Relaxed structures: Pm-3n W(110) on P2/c Lu2WO6(001)

1 cell of W(110) on 1 of Lu2WO6(001), with [001] along [010]; the film is strained by +4.6% and +3.4% in the plane and −2.9% along its normal. The learned potential PET-MAD placed the film on the substrate, for up to three pairs of terminations. DFT then relaxed up to 6 Å on each side of the interface, with the rest of the substrate held and the rest of the film rigid, and the same atoms of each slab alone.

The interface (Lu16O48W40), relaxed in r2SCAN+rVV10:
104
Lattice="5.2086 0 0 0 7.4543 0 0 0 48" pbc="T T F"
O 1.168 1.781 6.813
O 5.042 6.751 6.955
O 3.694 3.152 7.06
Lu 1.858 3.941 7.192
O 2.34 6.14 7.22
W 1.247 0.182 7.591
O 0.281 4.489 8.721
O 2.74 0.702 8.827
Lu 4.202 2.48 8.941
Lu 3.921 6.093 8.85
O 0.215 0.376 9.178
O 2.709 4.088 9.253
O 0.749 2.714 10.464
W 1.251 4.483 10.496
O 2.399 6.123 10.555
Lu 1.681 0.713 10.851
O 5.024 5.592 10.888
O 3.381 2.053 11.167
O 1.823 4.286 12.258
O 0.165 0.738 12.443
Lu 3.568 5.606 12.547
O 2.797 0.177 12.816
W 3.932 1.838 12.913
O 4.481 3.596 12.914
O 5.023 5.966 14.124
O 2.504 2.248 14.169
Lu 1.242 0.15 14.385
Lu 0.957 3.877 14.385
O 5.023 1.788 14.645
O 2.504 5.506 14.6
O 4.481 4.158 15.855
W 3.932 5.916 15.856
O 2.797 0.123 15.953
Lu 3.568 2.148 16.222
O 0.165 7.016 16.326
O 1.823 3.468 16.511
O 3.386 5.717 17.623
O 5.043 2.169 17.808
Lu 1.641 7.037 17.912
O 2.411 1.608 18.182
W 1.277 3.269 18.279
O 0.727 5.027 18.279
O 2.705 3.679 19.535
O 0.185 7.397 19.49
Lu 3.966 1.581 19.75
Lu 4.252 5.308 19.75
O 0.185 3.219 20.01
O 2.705 6.937 19.965
O 0.727 5.589 21.221
W 1.277 7.347 21.221
O 2.411 1.554 21.318
Lu 1.641 3.579 21.588
O 5.043 0.992 21.691
O 3.386 4.899 21.877
O 1.827 7.135 22.982
O 0.121 3.555 23.145
Lu 3.568 1.021 23.307
O 2.773 3.043 23.55
W 3.945 4.729 23.625
O 4.475 6.493 23.637
O 2.556 5.054 24.94
O 5.09 1.406 25.005
Lu 1.228 3.071 25.071
Lu 0.949 6.759 25.176
O 2.519 0.824 25.276
O 5.086 4.739 25.27
W 3.81 1.545 26.569
O 4.438 6.993 26.645
Lu 3.644 5.022 26.898
O 2.19 2.643 26.961
O 4.689 3.163 27.179
O 1.694 5.895 27.271
W 4.389 0.204 28.607
W 1.853 1.569 28.667
W 1.71 6.403 29.077
W 4.49 2.792 29.221
W 1.798 3.594 30.239
W 4.335 5.534 30.201
W 0.456 0.866 31.112
W 3.05 0.857 31.101
W 4.397 3.643 31.885
W 1.776 5.555 31.872
W 1.793 2.734 32.774
W 4.386 6.436 32.776
W 4.387 1.81 33.652
W 1.78 7.372 33.653
W 0.478 4.59 34.504
W 3.087 4.594 34.501
W 1.783 1.808 35.351
W 4.386 7.376 35.353
W 4.385 2.729 36.232
W 1.783 6.454 36.234
W 1.779 3.633 37.124
W 4.385 5.549 37.125
W 0.48 0.863 37.95
W 3.085 0.865 37.948
W 4.387 3.608 38.818
W 1.78 5.573 38.821
W 1.789 2.674 39.773
W 4.383 6.504 39.772
W 4.393 1.68 40.45
W 1.775 0.043 40.451
W 0.492 4.593 41.123
W 3.094 4.586 41.129

The strained slab of Pm-3n W(110) alone (W32), relaxed in r2SCAN+rVV10:
32
Lattice="5.2086 0 0 0 7.4543 0 0 0 25.6" pbc="T T F"
W 4.371 0.278 6.59
W 1.767 1.382 6.59
W 4.379 2.729 7.164
W 1.775 6.385 7.164
W 1.775 3.595 8.012
W 4.379 5.52 8.012
W 0.497 0.829 8.992
W 3.101 0.831 8.992
W 4.39 3.618 9.729
W 1.786 5.497 9.729
W 1.789 2.704 10.627
W 4.394 6.411 10.627
W 4.394 1.775 11.505
W 1.788 7.338 11.505
W 0.485 4.556 12.356
W 3.094 4.56 12.353
W 1.79 1.773 13.203
W 4.393 7.341 13.205
W 4.392 2.695 14.084
W 1.79 6.42 14.086
W 1.786 3.599 14.976
W 4.392 5.515 14.977
W 0.487 0.829 15.802
W 3.092 0.831 15.8
W 4.394 3.574 16.671
W 1.787 5.538 16.673
W 1.796 2.64 17.625
W 4.39 6.47 17.625
W 1.782 0.008 18.304
W 4.4 1.646 18.302
W 0.499 4.559 18.976
W 3.101 4.551 18.981

The interface (Lu16O48W40), relaxed in r2SCAN+rVV10:
104
Lattice="5.2086 0 0 0 7.4543 0 0 0 50.4" pbc="T T F"
O 2.037 0.87 7.196
O 0.066 6.546 8.358
W 1.328 0.436 8.686
Lu 1.212 4.472 8.683
O 0.496 2.238 8.758
O 2.45 6.17 8.776
O 2.64 0.897 10.079
O 5.128 4.483 10.241
Lu 3.919 6.3 10.279
O 2.451 4.023 10.449
Lu 4.263 2.369 10.485
O 0.094 0.431 10.651
W 1.252 4.483 11.915
O 2.458 6.103 11.943
O 0.687 2.741 11.957
Lu 1.588 0.678 12.182
O 5.108 5.643 12.37
O 3.339 2.046 12.559
O 1.823 4.286 13.653
O 0.165 0.738 13.838
Lu 3.568 5.606 13.942
O 2.797 0.177 14.212
W 3.932 1.838 14.309
O 4.481 3.596 14.309
O 5.023 5.966 15.52
O 2.504 2.248 15.564
Lu 1.242 0.15 15.78
Lu 0.957 3.877 15.78
O 5.023 1.788 16.04
O 2.504 5.506 15.995
O 2.797 0.123 17.348
O 4.481 4.158 17.251
W 3.932 5.916 17.251
Lu 3.568 2.148 17.618
O 0.165 7.016 17.721
O 1.823 3.468 17.907
O 3.386 5.717 19.018
O 5.043 2.169 19.203
Lu 1.641 7.037 19.307
O 2.411 1.608 19.577
W 1.277 3.269 19.674
O 0.727 5.027 19.674
O 2.705 3.679 20.93
O 0.185 7.397 20.885
Lu 3.966 1.581 21.145
Lu 4.252 5.308 21.145
O 0.185 3.219 21.405
O 2.705 6.937 21.36
O 0.727 5.589 22.616
W 1.277 7.347 22.616
O 2.411 1.554 22.713
Lu 1.641 3.579 22.983
O 5.043 0.992 23.086
O 3.386 4.899 23.272
O 1.845 7.131 24.361
O 0.133 3.579 24.568
Lu 3.564 1.043 24.679
O 2.742 3.075 24.941
W 3.921 4.696 25.049
O 4.487 6.446 25.045
O 4.927 1.377 26.324
O 2.535 5.152 26.363
Lu 0.995 6.749 26.446
Lu 1.202 2.944 26.495
O 2.411 0.92 26.603
O 5.03 4.585 26.791
W 3.766 1.024 28.017
O 2.81 3.025 27.988
O 4.783 6.902 28.013
Lu 3.636 5.081 28.35
O 0.117 2.085 28.697
O 2.408 6.938 28.662
W 1.904 2.679 29.786
W 4.417 1.953 30.528
W 2.064 7.013 30.601
W 0.513 4.426 31.51
W 3.138 4.435 31.462
W 4.449 7.283 32.062
W 1.875 1.582 32.156
W 4.447 2.592 33.121
W 1.835 6.301 33.119
W 4.439 5.446 33.934
W 1.851 3.459 33.96
W 0.548 0.717 34.798
W 3.156 0.71 34.783
W 4.443 3.518 35.642
W 1.838 5.404 35.644
W 1.836 2.597 36.523
W 4.443 6.326 36.525
W 4.441 1.681 37.404
W 1.838 7.243 37.403
W 0.539 4.447 38.266
W 3.136 4.45 38.266
W 1.835 1.711 39.117
W 4.438 7.225 39.081
W 4.443 2.607 39.959
W 1.838 6.295 39.962
W 4.445 5.366 40.933
W 1.841 3.527 41.017
W 0.55 0.701 41.551
W 3.148 0.699 41.552
W 4.444 3.302 42.336
W 1.843 5.688 42.458
W 4.441 6.395 43.169

The strained slab of Pm-3n W(110) alone (W32), relaxed in r2SCAN+rVV10:
32
Lattice="5.2086 0 0 0 7.4543 0 0 0 26.88" pbc="T T F"
W 1.939 2.529 6.764
W 4.49 2.092 7.515
W 2.279 7.088 7.601
W 3.246 4.511 8.349
W 0.677 4.448 8.426
W 4.484 7.334 9.013
W 1.902 1.661 9.063
W 4.464 2.656 10.02
W 1.858 6.375 9.986
W 4.438 5.476 10.849
W 1.851 3.554 10.878
W 0.567 0.771 11.72
W 3.183 0.764 11.722
W 4.478 3.572 12.56
W 1.872 5.459 12.561
W 1.871 2.651 13.44
W 4.478 6.38 13.442
W 4.475 1.735 14.322
W 1.873 7.297 14.321
W 0.573 4.501 15.183
W 3.171 4.504 15.183
W 1.869 1.765 16.035
W 4.473 7.279 15.998
W 4.477 2.661 16.877
W 1.873 6.349 16.88
W 1.876 3.581 17.934
W 4.48 5.42 17.851
W 0.585 0.755 18.468
W 3.183 0.753 18.47
W 4.479 3.356 19.253
W 1.877 5.742 19.376
W 4.475 6.449 20.087

The interface (Lu16O48W40), relaxed in r2SCAN+rVV10:
104
Lattice="5.2086 0 0 0 7.4543 0 0 0 48" pbc="T T F"
O 1.168 1.781 6.506
O 5.042 6.751 6.649
O 3.694 3.152 6.753
Lu 1.858 3.941 6.885
O 2.34 6.14 6.913
W 1.247 0.182 7.285
O 0.281 4.489 8.414
O 2.74 0.702 8.521
Lu 3.921 6.093 8.544
Lu 4.202 2.48 8.634
O 0.215 0.376 8.871
O 2.709 4.088 8.946
O 0.749 2.714 10.157
W 1.251 4.483 10.19
O 2.399 6.123 10.248
Lu 1.681 0.713 10.544
O 5.024 5.592 10.582
O 3.381 2.053 10.86
O 1.823 4.286 11.951
O 0.165 0.738 12.136
Lu 3.568 5.606 12.24
O 2.797 0.177 12.51
W 3.932 1.838 12.607
O 4.481 3.596 12.607
O 5.023 5.966 13.818
O 2.504 2.248 13.863
Lu 1.242 0.15 14.078
Lu 0.957 3.877 14.078
O 5.023 1.788 14.338
O 2.504 5.506 14.293
O 4.481 4.158 15.549
W 3.932 5.916 15.549
O 2.797 0.123 15.646
Lu 3.568 2.148 15.916
O 0.165 7.016 16.02
O 1.823 3.468 16.205
O 3.386 5.717 17.317
O 5.043 2.169 17.502
Lu 1.641 7.037 17.605
O 2.411 1.608 17.875
W 1.277 3.269 17.972
O 0.727 5.027 17.972
O 2.705 3.679 19.228
O 0.185 7.397 19.183
Lu 3.966 1.581 19.443
Lu 4.252 5.308 19.443
O 0.185 3.219 19.703
O 2.705 6.937 19.659
O 0.727 5.589 20.914
W 1.277 7.347 20.914
O 2.411 1.554 21.011
Lu 1.641 3.579 21.281
O 5.043 0.992 21.385
O 3.386 4.899 21.57
O 1.823 7.128 22.67
O 0.173 3.631 22.869
Lu 3.542 1.015 22.97
O 2.784 3.047 23.216
W 3.935 4.712 23.335
O 4.49 6.457 23.36
O 4.94 1.489 24.567
O 2.521 5.112 24.603
Lu 1.253 3.006 24.759
Lu 0.988 6.702 24.836
O 2.398 0.893 24.973
O 5.032 4.603 25.112
W 3.868 1.229 26.245
O 2.868 3.061 26.242
O 4.467 6.955 26.201
Lu 3.586 5.053 26.665
O 1.848 6.357 26.936
O 0.28 2.12 26.952
W 2.022 2.482 28.045
W 4.582 1.705 28.803
W 1.645 6.544 28.827
W 3.2 4.127 29.785
W 0.58 4.184 29.79
W 2.007 1.244 30.338
W 4.576 6.999 30.347
W 4.614 2.293 31.381
W 1.974 6.018 31.406
W 2.002 3.141 32.219
W 4.598 5.144 32.214
W 0.67 0.414 33.063
W 3.277 0.423 33.058
W 4.573 3.212 33.908
W 1.968 5.098 33.909
W 1.966 2.291 34.788
W 4.573 6.02 34.791
W 4.57 1.375 35.67
W 1.968 6.937 35.669
W 0.669 4.141 36.531
W 3.266 4.144 36.531
W 4.568 6.919 37.347
W 1.964 1.405 37.383
W 4.573 2.301 38.225
W 1.968 5.989 38.228
W 4.575 5.059 39.199
W 1.971 3.221 39.282
W 0.68 0.395 39.816
W 3.278 0.393 39.818
W 4.574 2.995 40.601
W 1.972 5.382 40.724
W 4.571 6.089 41.435
